Relaxed structures: In3Hf on amorphous HfO2

The learned potential PET-MAD made the oxide and the electrode by melting and quenching. DFT then relaxed the atoms toward forces of 0.1 eV/Å.

A periodic stack of oxide and electrode (Hf54In36O84), relaxed in r2SCAN:
174
Lattice="10.5 0 0 0 10.5 0 0 0 26.8583" pbc="T T T"
O 9.154 3.212 0.129
Hf 5.752 0.366 0.282
Hf 4.304 5.969 0.296
O 7.385 9.45 0.774
O 1.521 2.409 0.953
Hf 7.279 7.28 1.066
O 0.544 7.958 1.134
O 0.899 4.908 1.575
O 3.735 4.526 1.728
O 5.868 6.017 1.706
O 4.966 9.706 1.705
O 2.304 10.205 1.653
O 9.247 0.899 1.791
O 3.484 7.12 1.835
O 6.419 1.385 2.038
Hf 0.313 9.844 2.083
O 8.901 6.64 2.285
Hf 2.203 3.52 2.539
Hf 0.345 6.537 2.552
Hf 3.518 8.979 2.807
Hf 7.307 10.015 2.783
O 6.938 8.066 2.972
O 9.203 9.095 3.093
Hf 4.58 5.711 3.319
O 3.274 2.017 3.452
O 1.38 8.188 3.461
Hf 9.452 1.883 3.633
Hf 5.271 1.979 3.58
O 5.681 3.974 3.636
O 0.591 0.608 3.676
O 0.566 3.283 3.783
O 2.679 5.085 4.01
O 5.689 0.025 4.111
O 8.356 3.485 4.231
O 4.525 7.623 4.235
Hf 8.506 7.575 4.353
O 10.089 6.107 4.486
O 8.233 0.559 4.558
O 2.903 9.955 4.611
Hf 1.912 1.323 5.113
O 7.062 6.229 5.055
Hf 10.025 4.271 5.425
O 5.993 2.186 5.528
Hf 6.753 4.16 5.452
Hf 1.54 8.603 5.452
O 7.173 8.705 5.553
O 9.946 8.704 5.63
O 10.274 1.967 5.724
O 4.854 5.361 5.659
Hf 5.561 7.443 5.929
Hf 6.464 0.15 6.023
O 2.74 2.922 5.976
Hf 2.816 4.964 6.045
O 2.455 7.042 6.168
Hf 9.672 0.093 6.419
O 1.258 10.422 6.477
O 8.438 4.433 6.585
O 0.898 4.748 6.748
O 5.234 9.324 7.071
O 7.92 0.531 7.254
In 8.303 4.909 8.742
In 4.267 6.232 8.742
In 1.261 4.03 8.844
In 5.765 3.643 9.052
Hf 5.009 9.106 9.079
In 7.866 7.609 9.443
In 9.839 10.01 9.422
In 3.85 1.399 9.551
In 9.53 2.558 9.872
In 2.192 8.422 9.919
In 6.872 1.018 10.094
Hf 3.362 4.153 10.747
Hf 1.558 0.62 11.227
In 1.208 6.113 11.455
In 5.002 6.796 11.654
Hf 7.065 9.149 11.758
Hf 10.247 8.653 11.982
In 4.169 9.833 12.147
Hf 9.052 0.926 12.3
In 5.925 3.753 12.284
In 0.797 3.244 12.461
In 8.186 6.476 12.486
Hf 3.511 2.078 13.03
In 8.662 3.776 13.504
Hf 3.171 5.102 13.619
In 6.219 0.869 13.695
In 2.394 8.016 13.695
Hf 1.127 0.239 14.112
Hf 0.108 6.194 14.418
In 8.901 8.925 14.605
In 5.38 6.939 14.772
In 8.702 1.361 15.278
In 1.616 3.129 15.29
In 5.064 3.334 15.343
In 3.694 0.372 15.822
In 7.973 5.428 15.816
In 6.366 9.246 16.295
In 1.206 8.785 16.439
In 2.655 6.096 16.47
In 0.847 1.198 17.333
In 9.302 7.497 17.33
In 0.245 4.757 17.458
Hf 6.003 1.387 17.632
In 8.596 2.959 17.758
In 6.099 4.524 17.814
In 3.026 3.24 17.869
Hf 8.821 10.365 17.944
In 5.876 7.412 18.713
O 5.604 1.447 19.625
O 8.925 0.039 19.974
Hf 4.665 3.146 20.334
O 6.478 9.119 20.356
O 0.628 5.509 20.527
Hf 6.987 0.43 20.773
Hf 1.628 3.85 20.825
O 3.441 4.756 20.803
O 8.054 6.75 20.797
O 5.338 6.938 20.849
Hf 0.144 0.289 21.051
O 0.346 2.274 21.22
O 3.255 2.194 21.305
O 2.045 10.158 21.451
O 5.858 4.22 21.626
Hf 9.732 6.284 21.655
O 10.381 8.635 21.74
Hf 6.844 7.878 21.904
O 7.704 1.856 22.089
Hf 4.497 5.808 22.211
O 9.223 4.37 22.294
O 5.47 0.642 22.37
Hf 3.53 0.644 22.619
Hf 1.785 8.393 22.567
O 2.741 6.643 22.682
O 7.633 9.744 22.678
Hf 7.392 3.699 22.782
O 1.5 3.867 22.869
O 10.169 0.576 22.952
O 8.459 7.317 23.307
O 3.539 9.204 23.285
Hf 10.357 2.668 23.398
O 0.388 6.57 23.389
O 5.495 7.298 23.44
Hf 9.428 9.157 23.75
O 3.93 4.626 23.835
Hf 7.003 0.856 24.016
O 5.989 2.725 24.201
Hf 1.934 5.384 24.237
O 0.991 9.068 24.213
O 7.552 4.97 24.347
O 3.085 1.514 24.356
O 8.498 2.539 24.36
O 10.389 4.34 24.726
Hf 9.251 6.174 24.905
Hf 4.536 8.392 24.933
O 8.584 10.473 25.015
Hf 4.197 3.116 25.152
O 5.681 10.121 25.151
O 0.496 1.929 25.454
O 3.091 6.902 25.539
O 9.615 8.065 25.518
O 2.503 4.101 25.855
Hf 7.383 3.821 25.981
O 0.713 6.109 25.982
O 2.91 9.436 26.011
Hf 1.165 8.139 26.11
O 7.156 1.652 26.303
O 5.422 4.298 26.367
O 5.591 7.434 26.446
Hf 2.211 0.784 26.531
Hf 9.268 1.181 26.515
Hf 0.576 3.913 26.649
O 8.132 5.78 26.621
O 4.129 1.58 26.752
O 0.336 10.262 26.849

A periodic stack of oxide and electrode (Hf54In36O84), relaxed in r2SCAN:
174
Lattice="10.5 0 0 0 10.5 0 0 0 26.9935" pbc="T T T"
O 6.949 8.972 0.106
O 9.55 8.198 0.244
Hf 7.807 0.293 0.335
O 4.86 1.4 0.25
O 7.428 2.212 0.74
O 1.278 5.918 0.805
Hf 2.727 7.644 0.783
O 4.042 9.269 0.925
O 4.158 3.612 1.285
O 9.462 0.096 1.53
O 2.576 1.223 1.641
O 9.755 3.487 1.685
O 4.364 6.807 1.727
O 7.117 6.983 1.712
Hf 5.719 8.545 1.747
O 6.399 4.293 1.834
Hf 0.496 1.601 1.886
O 1.596 8.505 2.076
O 6.626 10.379 2.112
Hf 4.373 1.733 2.219
Hf 10.158 8.635 2.263
Hf 0.466 5.032 2.495
Hf 7.877 3.189 2.604
O 9.649 6.625 2.57
Hf 4.528 5.028 2.679
O 1.179 3.128 3.135
O 2.518 5.399 3.231
O 0.753 0.359 3.511
O 8.521 8.789 3.501
O 6.336 1.956 3.641
Hf 7.747 6.775 3.648
O 3.966 0.391 3.72
O 8.963 1.721 3.695
O 3.987 3.132 3.821
O 6.036 8.237 3.831
Hf 7.637 0.135 3.947
O 8.402 4.711 3.898
O 5.765 5.558 4.252
O 0.649 8.288 4.34
O 0.55 5.225 4.685
Hf 2.292 10.072 4.711
Hf 2.25 3.664 4.761
O 3.291 8.233 4.827
Hf 10.399 1.307 5.246
Hf 1.908 6.731 5.176
Hf 4.897 1.519 5.258
O 2.071 1.767 5.33
O 8.772 6.922 5.423
O 6.298 10.487 5.422
O 8.979 10.379 5.542
Hf 5.103 8.744 5.564
Hf 9.133 4.832 5.829
O 3.167 5.237 5.831
O 10.103 3.099 6.025
Hf 9.969 8.54 5.984
Hf 5.385 5.081 6.183
O 0.885 10.167 6.179
O 3.893 10.375 6.184
O 4.896 3.129 6.348
O 7.3 4.686 6.462
O 5.351 7.15 6.684
O 0.881 7.293 6.722
In 8.355 9.344 8.598
In 3.757 0.009 8.704
In 7.116 1.916 8.829
In 8.691 6.296 8.836
In 5.828 7.666 8.982
In 0.945 9.947 8.976
In 9.25 3.604 9.799
In 6.144 4.772 9.82
In 2.865 7.687 10.017
In 1.522 2.145 10.155
In 2.947 4.814 10.332
Hf 6.18 10.299 10.505
Hf 4.516 2.398 10.556
Hf 9.374 0.673 10.838
In 0.381 5.913 11.214
In 8.467 8.188 11.373
In 0.802 8.856 11.763
In 3.42 10.478 11.835
Hf 7.229 2.555 11.97
In 5.411 7.654 12.102
In 7.827 5.567 12.41
Hf 10.107 3.266 12.667
Hf 4.919 4.584 12.79
In 2.514 2.824 12.992
In 7.272 10.103 13.316
In 0.409 0.489 13.661
Hf 5.179 1.694 13.864
Hf 3.106 8.522 13.868
In 1.964 5.606 13.964
In 8.51 1.807 14.805
Hf 6.851 4.149 14.925
In 0.4 8.096 15.039
In 5.098 6.552 15.095
In 7.913 7.651 15.074
In 9.598 5.299 15.191
In 2.844 0.633 15.511
Hf 0.764 2.935 15.547
Hf 3.858 3.722 15.679
Hf 5.473 9.406 15.824
In 6.18 2.039 16.864
In 2.908 8.069 16.906
In 1.702 5.503 17.098
In 9.84 1.266 17.484
In 7.543 10.16 17.9
In 2.313 2.556 18.02
In 5.047 4.865 18.019
In 4.213 0.244 18.212
In 5.739 7.573 18.286
O 9.002 3.011 20.238
O 7.108 10.433 20.216
O 2.059 2.632 20.292
O 4.98 8.12 20.647
O 5.715 2.636 20.716
Hf 3.814 1.835 20.827
O 0.731 0.41 21.025
Hf 7.583 1.74 20.989
O 5.228 5.325 21.03
O 2.428 6.11 21.073
O 7.863 6.611 21.119
Hf 8.684 4.849 21.281
Hf 0.321 2.361 21.364
O 0.146 4.606 21.383
Hf 5.752 9.733 21.503
O 4.005 0.108 21.65
O 10.189 7.735 21.73
Hf 4.089 6.763 21.803
O 9.138 1.43 22.343
Hf 0.948 6.224 22.317
Hf 0.553 9.509 22.326
O 7.581 3.593 22.418
Hf 5.542 4.029 22.387
O 6.602 0.912 22.626
O 3.955 2.739 22.646
O 2.15 8.191 22.611
Hf 8.361 7.58 22.815
O 6.611 8.703 23.025
O 1.182 2.489 23.179
O 9.139 5.677 23.21
O 3.995 5.13 23.31
O 9.296 9.363 23.381
O 6.469 5.518 23.723
O 4.432 7.6 23.81
O 1.583 5.2 23.899
Hf 7.883 1.391 24.114
Hf 2.797 3.495 24.163
O 1.059 10.134 24.239
O 9.298 2.882 24.643
Hf 2.64 8.411 24.59
Hf 8.07 4.502 24.653
O 0.592 7.428 24.656
O 6.733 2.889 24.923
Hf 4.907 5.859 25.028
O 8.154 7.876 24.991
Hf 5.951 8.974 25
Hf 0.509 1.785 25.093
O 2.699 1.685 25.18
O 4.087 9.743 25.215
O 6.823 0.23 25.386
Hf 10.028 9.005 25.362
O 9.27 0.469 25.62
O 4.282 4.024 25.611
O 1.171 3.65 25.748
Hf 0.826 5.6 25.812
O 2.934 6.711 25.835
O 9.29 5.554 26.021
O 5.737 7.309 26.13
O 6.778 5.085 26.259
O 1.843 9.073 26.431
Hf 2.995 0.421 26.702
Hf 7.809 6.931 26.792
O 0.913 1.114 26.946
Hf 5.771 3.317 26.917

A periodic stack of oxide and electrode (Hf54In36O84), relaxed in r2SCAN:
174
Lattice="10.5 0 0 0 10.5 0 0 0 26.9441" pbc="T T T"
Hf 3.444 6.906 0.015
O 8.496 10.299 0.019
O 1.224 0.586 0.274
Hf 1.06 4.525 0.337
Hf 2.948 10 0.295
O 6.153 0.83 0.446
Hf 6.561 9.374 0.828
O 10.005 6.226 0.967
O 7.368 5.204 1.215
O 2.043 6.071 1.316
O 8.143 2.251 1.372
O 10.336 3.427 1.435
Hf 10.116 1.09 1.465
O 7.622 7.724 1.476
O 2.727 3.696 1.561
O 4.605 6.068 1.566
O 5.101 2.815 1.789
O 3.694 0.483 1.931
O 2.702 8.666 1.886
Hf 0.695 7.671 1.964
O 10.237 9.559 2.106
Hf 8.611 4.123 2.333
O 5.376 8.622 2.372
Hf 6.476 1.535 2.495
O 7.406 10.264 2.499
Hf 6.237 6.75 2.628
O 1.295 1.461 2.664
Hf 3.286 2.241 2.912
Hf 3.157 5.477 3.148
Hf 3.942 9.517 3.442
O 9.462 1.057 3.596
O 1.831 6.975 3.605
O 7.457 2.864 3.7
O 7.174 5.3 3.709
O 9.947 7.636 3.699
O 9.769 4.892 3.791
Hf 8.775 9.431 3.794
O 5.04 0.866 3.921
O 4.344 3.761 4.094
O 4.639 6.556 4.125
O 7.471 7.874 4.158
O 2.162 9.605 4.443
Hf 0.88 0.776 4.504
O 1.962 4.505 4.608
O 2.55 1.886 4.771
Hf 8.588 6.33 4.887
Hf 1.086 7.932 5.232
O 7.581 0.176 5.263
Hf 8.453 2.005 5.329
Hf 6.322 4.305 5.335
O 4.861 9.112 5.333
O 10.275 9.628 5.293
O 10.463 2.296 5.608
Hf 0.229 4.357 5.679
O 8.491 4.174 5.781
Hf 5.608 0.506 5.971
Hf 3.286 3.389 6.022
O 10.346 6.385 6.004
O 6.541 2.425 6.068
Hf 4.672 7.185 6.132
O 6.87 6.184 6.158
O 2.748 7.361 6.194
O 4.633 4.908 6.365
O 4.151 1.677 6.681
O 1.652 3.889 7.136
In 7.46 6.033 8.476
In 9.089 3.204 8.611
In 5.985 10.034 8.829
In 4.448 4.635 9.009
In 4.146 1.651 9.055
In 8.815 0.37 9.181
Hf 1.627 3.828 9.214
In 5.044 7.369 9.237
In 2.916 9.358 9.197
In 0.029 8.374 9.714
In 1.081 1.171 10.233
In 6.643 3.423 10.304
Hf 9.79 5.48 10.32
Hf 2.277 6.657 10.439
Hf 7.769 8.401 10.678
In 6.779 0.629 11.626
Hf 9.267 2.734 11.685
In 3.341 2.605 11.762
Hf 4.386 5.269 12.017
In 7.332 5.935 12.133
Hf 4.905 8.316 12.063
In 2.068 9.38 12.074
Hf 9.742 10.315 12.195
Hf 1.31 4.714 12.503
Hf 10.111 7.296 12.698
In 6.459 3.301 13.423
In 4.363 0.51 13.454
In 0.962 1.895 13.704
In 7.519 8.861 13.658
Hf 2.719 6.955 13.77
In 9.229 4.569 14.18
In 8.43 1.203 14.558
Hf 3.717 3.559 14.614
In 5.526 6.598 14.565
In 0.585 9.497 14.757
In 3.922 9.03 15.697
In 0.472 6.728 15.857
In 8.121 6.878 16.009
In 5.68 1.648 16.057
In 1.179 3.949 16.153
In 2.657 1.355 16.326
In 6.79 9.538 16.437
In 6.332 4.535 16.458
In 3.475 5.672 16.669
In 8.945 3.315 16.888
In 9.261 0.387 17.423
In 1.423 9.698 17.612
In 2.764 7.445 18.663
O 1.313 6.676 20.364
O 4.309 4.289 20.536
O 4.011 7.791 20.514
O 1.132 10.107 20.665
O 1.495 2.999 20.782
O 6.728 6.229 20.802
O 9.614 4.756 20.93
O 6.802 2.747 21.124
Hf 1.069 4.833 21.279
O 9.274 8.308 21.271
O 6.36 9.58 21.31
Hf 4.613 6.041 21.412
Hf 0.754 8.291 21.39
Hf 7.766 4.615 21.497
Hf 0.95 1.298 21.626
O 3.877 0.916 21.797
Hf 4.823 2.863 21.803
Hf 7.43 7.963 21.798
Hf 4.417 9.351 21.828
O 9.536 1.252 22.007
O 2.868 5.59 22.471
Hf 7.662 1.559 22.639
O 5.326 7.505 22.74
O 2.444 8.888 22.672
O 5.74 4.652 22.762
O 8.155 5.948 23.083
O 8.117 3.372 23.281
O 0.654 4.525 23.257
O 0.443 7.398 23.258
O 5.737 1.791 23.402
O 1.712 1.387 23.472
O 3.595 3.166 23.548
O 7.477 8.626 23.68
O 4.813 9.794 23.846
Hf 3.822 1.099 24.041
Hf 9.93 5.894 24.221
Hf 2.499 4.712 24.272
O 7.92 0.738 24.522
Hf 6.895 4.615 24.469
Hf 1.735 8.441 24.524
Hf 5.543 8.078 24.689
O 0.113 9.89 24.678
O 3.509 7.257 24.883
Hf 8.716 9.384 25.093
O 2.597 10.238 25.174
Hf 0.89 1.282 25.351
O 1.113 5.772 25.516
O 6.259 6.216 25.456
O 9.44 7.483 25.477
O 8.674 4.934 25.562
O 1.549 3.236 25.727
O 6.31 3.264 25.918
O 3.853 1.656 26.07
O 3.619 4.934 26.121
O 7.092 8.432 26.072
Hf 7.71 1.682 26.319
O 9.718 1.895 26.251
O 1.819 8.246 26.659
O 4.643 8.715 26.727
Hf 8.158 6.562 26.817
Hf 4.493 3.281 26.911

A periodic stack of oxide and electrode (Hf54In36O84), relaxed in r2SCAN:
174
Lattice="10.5 0 0 0 10.5 0 0 0 26.7096" pbc="T T T"
O 9.417 0.506 0.016
Hf 5.536 4.559 0.043
O 4.63 0.523 0.233
Hf 3 7.236 0.246
O 8.941 8.495 0.178
Hf 3.11 2.124 0.332
O 1.161 1.549 0.675
Hf 7.27 7.341 0.791
O 8.744 2.997 0.938
O 9.001 6.158 1.097
O 1.312 6.555 1.241
O 7.111 10.316 1.163
O 3.08 8.947 1.415
O 5.361 2.985 1.466
O 3.881 5.857 1.483
Hf 7.155 1.886 1.699
O 2.832 3.552 1.823
O 6.633 5.494 1.756
O 5.565 7.939 1.8
O 0.602 9.664 1.802
Hf 4.934 9.922 1.857
Hf 9.124 9.696 2.071
O 3.249 1.036 2.336
Hf 8.818 4.58 2.27
Hf 1.966 5.276 2.636
O 0.222 3.941 2.678
O 8.058 8.069 2.651
O 8.606 0.9 2.946
O 5.744 1.041 3.078
O 7.507 3.257 3.107
Hf 5.184 6.164 3.072
Hf 2.065 10.096 3.179
Hf 4.171 2.779 3.274
O 4.166 9.611 3.802
O 3.284 6.431 3.949
O 5.401 4.38 4.125
O 1.006 1.026 4.162
O 8.432 5.456 4.157
O 2.568 3.901 4.288
O 0.765 5.854 4.255
O 9.612 9.352 4.268
Hf 0.706 2.942 4.419
O 5.801 7.369 4.601
Hf 7.751 8.012 4.585
O 1.925 8.871 4.924
Hf 8.737 0.722 4.986
O 4.075 1.887 5.043
O 9.276 2.714 4.953
O 7.172 9.826 5.012
Hf 5.385 0.479 5.095
Hf 7.242 3.732 5.062
Hf 3.904 8.15 5.37
O 6.957 1.79 5.568
Hf 2.229 5.51 5.748
Hf 9.716 5.528 5.831
O 9.016 7.464 5.993
Hf 0.236 8.658 6.098
O 0.718 4.089 6.162
O 4.667 9.638 6.408
O 8.119 4.619 6.591
O 3.567 6.69 6.592
O 0.818 6.751 6.607
O 9.673 10.466 6.675
Hf 9.638 0.097 8.693
In 6.66 7.495 8.666
In 4.77 9.89 8.734
In 1.823 9.406 8.836
In 2.93 4.661 9.326
In 9.631 7.674 9.277
In 9.075 3.019 9.377
In 6.844 1.251 9.595
In 6.318 4.859 9.599
In 1.27 2.024 10.434
In 10.395 5.184 10.6
In 2.431 7.128 10.626
Hf 4.456 2.744 10.82
In 8.013 9.345 10.927
In 5.356 8.256 11.273
In 3.279 0.069 11.416
Hf 0.51 9.402 11.563
Hf 7.185 3.358 11.994
Hf 7.999 6.611 12.113
In 9.275 1.282 12.236
Hf 4.858 5.575 12.157
Hf 6.064 0.456 12.557
Hf 2.075 4.489 12.59
Hf 3.037 8.252 13.346
In 0.347 6.932 13.355
In 9.704 4.036 13.577
In 4.51 2.889 13.721
Hf 9.016 9.316 14.007
In 1.42 0.349 14.057
Hf 6.097 7.991 14.29
In 6.691 4.924 14.537
Hf 7.25 1.762 14.82
In 4.373 0.083 14.944
In 3.808 5.765 14.955
In 1.802 3.011 15.292
In 8.601 6.845 15.642
In 0.611 8.619 16.09
In 9.864 0.98 16.203
In 0.751 5.565 16.29
In 8.748 3.772 16.533
In 3.39 8.268 16.506
In 7.177 9.881 16.543
In 4.784 2.725 16.835
In 5.97 7.307 17.412
In 3.328 5.259 17.827
In 1.845 1.82 17.985
In 4.696 10.491 18.006
In 6.587 4.61 18.251
O 8.806 1.323 19.251
O 10.491 8.87 19.855
Hf 10.228 0.262 20.181
O 7.635 4.148 20.23
O 5.693 2.214 20.639
Hf 7.706 2.208 20.682
O 1.243 5.891 20.685
O 3.433 8.025 20.821
O 2.855 4.002 20.881
O 5.406 5.713 20.928
O 6.067 9.572 20.932
Hf 3.486 6.052 20.986
Hf 10.334 7.272 21.068
O 8.266 7.488 21.107
O 8.647 -0.001 21.433
O 3.19 0.756 21.357
O 9.833 2.615 21.553
Hf 7.304 5.634 21.626
Hf 4.064 2.585 21.66
Hf 0.824 4.071 21.654
Hf 4.243 9.569 21.661
O 9.511 5.382 21.937
O 0.6 0.456 22.057
Hf 7.367 8.97 22.229
O 7.46 1.847 22.741
O 0.558 7.936 22.712
O 2.186 2.788 22.967
Hf 9.406 1.103 23.124
O 3.228 6.271 23.052
O 6.746 7.071 23.056
O 4.675 3.796 23.204
O 7.408 4.459 23.285
O 2.906 9.431 23.326
Hf 2.102 0.83 23.369
O 5.49 9.141 23.415
O 4.431 1.234 23.531
O 0.874 4.754 23.494
Hf 2.037 7.681 23.938
O 8.441 9.864 23.892
Hf 9.328 4.849 24.01
Hf 6.213 2.736 24.095
O 9.362 2.728 24.464
Hf 2.862 4.405 24.474
O 0.377 0.685 24.601
Hf 5.556 7.199 24.636
O 9.363 6.709 24.65
Hf 4.643 10.306 24.979
O 6.476 0.881 25.163
O 1.881 6.159 25.412
O 3.855 8.271 25.359
O 2.678 0.494 25.471
O 4.312 5.734 25.504
O 4.238 3.234 25.725
O 1.776 3.254 25.751
O 6.846 3.514 25.796
O 1.164 8.392 25.811
Hf 7.844 10.055 25.78
O 6.378 8.659 25.882
O 10.096 4.686 26.01
O 6.693 6.175 25.966
Hf 10.292 2.716 26.255
Hf 10.341 6.696 26.346
Hf 0.887 10.309 26.42

A periodic stack of oxide and electrode (Hf54In36O84), relaxed in r2SCAN:
174
Lattice="10.5 0 0 0 10.5 0 0 0 26.8819" pbc="T T T"
Hf 6.183 3.738 0.039
Hf 1.179 1.242 0.21
Hf 2.352 4.558 0.244
O 7.931 5.054 0.578
Hf 10.48 8.373 0.649
Hf 7.895 0.962 0.75
O 9.798 1.737 0.846
O 5.918 1.841 0.898
O 0.164 4.667 1.09
O 1.357 9.897 1.093
O 9.091 9.686 1.291
O 1.545 7.47 1.611
O 6.913 7.141 1.767
O 4.109 9.249 1.829
O 5.732 4.435 1.931
O 6.781 10.044 1.922
O 1.539 2.252 1.968
O 2.51 5.179 2.079
O 7.886 2.757 2.163
O 9.651 7.246 2.185
Hf 9.955 2.984 2.549
Hf 7.474 5.299 2.655
Hf 8.127 8.542 2.777
Hf 2.338 8.952 2.796
O 4.143 1.186 2.931
Hf 5.733 2.637 2.895
Hf 0.803 5.905 2.874
O 9.348 4.793 3.333
Hf 5.361 10.096 3.34
O 1.553 0.101 3.721
Hf 2.443 2.091 3.716
O 1.127 3.776 3.911
O 9.458 1.829 4.114
O 4.125 3.328 4.09
O 1.525 7.603 4.137
O 6.454 1.239 4.22
O 7.82 6.658 4.178
O 6.817 3.958 4.327
O 9.243 9.383 4.274
O 6.671 8.926 4.37
O 3.939 9.002 4.356
Hf 0.029 0.304 5.072
O 0.352 5.754 5.263
Hf 7.752 2.329 5.456
O 1.387 1.873 5.557
Hf 8.844 5.686 5.563
O 5.149 6.079 5.561
Hf 4.791 4.177 5.738
Hf 4.678 7.926 5.905
Hf 0.987 3.824 5.992
Hf 7.939 9.065 5.988
O 9.224 3.696 6.056
Hf 1.067 7.621 6.127
O 8.488 0.529 6.268
O 2.902 4.168 6.368
O 9.215 7.52 6.368
O 0.601 9.49 6.406
O 6.134 2.923 6.643
O 2.931 7.691 6.76
O 6.217 8.669 6.917
In 0.594 5.534 8.651
In 8.014 5.873 8.807
In 5.987 2.478 8.916
In 8.361 0.766 9.091
In 0.368 2.527 9.328
In 3.229 1.603 9.803
In 9.098 8.528 10.024
In 2.798 4.478 10.447
In 5.701 4.964 10.48
In 1.642 7.365 10.611
In 6.548 9.992 11.128
In 0.742 10.277 11.108
In 9.857 4.746 11.248
In 4.532 7.611 11.385
In 8.98 1.912 11.792
Hf 7.408 6.956 11.913
In 3.994 0.414 12.343
Hf 1.442 2.324 12.477
In 4.369 3.223 12.891
In 10.303 7.056 13.118
Hf 8.737 9.505 13.163
In 7.028 4.356 13.315
In 2.133 5.28 13.256
Hf 2.384 8.535 13.251
Hf 6.709 1.433 13.683
Hf 5.743 9.094 13.942
Hf 9.792 4.284 14.272
In 4.956 6.313 14.295
In 9.924 1.309 14.626
Hf 7.887 7.176 14.986
In 2.506 0.357 15.143
In 1.834 3.241 15.466
Hf 0.214 8.81 15.556
Hf 2.567 6.958 15.809
Hf 7.823 10.119 15.939
In 7.819 2.704 16.29
In 4.748 3.848 16.294
In 5.115 0.842 16.571
In 10.324 6.048 16.731
In 5.473 8.169 16.759
In 7.151 5.298 17.235
In 10.401 0.408 17.701
In 10.33 3.356 17.746
In 2.607 9.252 17.732
In 8.573 8.021 17.937
Hf 2.617 1.823 18.081
In 2.374 5.027 18.106
In 7.399 0.359 18.739
O 6.967 5.259 19.441
O 0.659 6.137 19.912
O 2.798 1.739 20.083
O 7.212 1.757 20.363
Hf 7.105 6.998 20.449
O 5.208 7.397 20.607
O 9.157 3.953 20.725
Hf 1.878 10.47 20.75
O 7.048 9.724 20.827
O 10.435 9.782 20.83
Hf 7.188 3.768 20.852
O 2.19 8.46 20.883
O 5.14 3.007 21.017
Hf 0.472 4.483 20.992
O 4.151 10.168 21.108
Hf 0.314 7.61 21.162
O 8.805 7.719 21.355
Hf 5.723 0.922 21.555
O 1.079 2.6 21.778
Hf 3.279 2.946 21.779
O 2.573 4.804 21.772
Hf 4.027 8.291 21.796
O 6.975 5.643 21.971
Hf 8.682 9.776 22.03
O 0.351 5.875 22.54
O 1.875 0.179 22.782
O 7.322 3.305 22.878
O 9.432 0.93 23.048
O 4.358 1.664 22.993
O 6.931 0.429 23.119
O 0.269 8.377 23.115
O 2.765 7.437 23.441
O 4.97 8.775 23.489
Hf 0.659 1.816 23.616
O 4.513 5.562 23.613
Hf 2.17 5.409 23.742
O 8.362 8.757 23.744
Hf 6.503 5.085 23.839
O 2.549 3.228 23.909
Hf 7.946 1.966 24.282
Hf 1.691 9.207 24.31
O 9.743 2.979 24.438
Hf 9.682 7.123 24.436
O 6.537 7.161 24.509
Hf 6.625 9.389 24.589
O 5.912 3.162 24.875
O 8.333 5.423 24.874
Hf 4.153 2.16 25.003
Hf 4.428 7.142 24.953
O 0.416 5.5 25.071
O 0.876 0.432 25.164
O 5.236 0.418 25.287
O 0.599 8.138 25.575
O 7.803 0.306 25.701
O 2.902 5.894 25.69
O 3.22 8.809 25.656
Hf 9.672 4.206 26.13
O 5.641 5.561 26.069
O 7.984 2.829 26.219
O 1.13 3.123 26.216
O 8.879 7.623 26.264
O 5.739 8.497 26.337
O 3.133 1.069 26.483
O 4.008 3.506 26.655
Hf 7.121 6.809 26.656
Hf 4.3 9.967 26.824
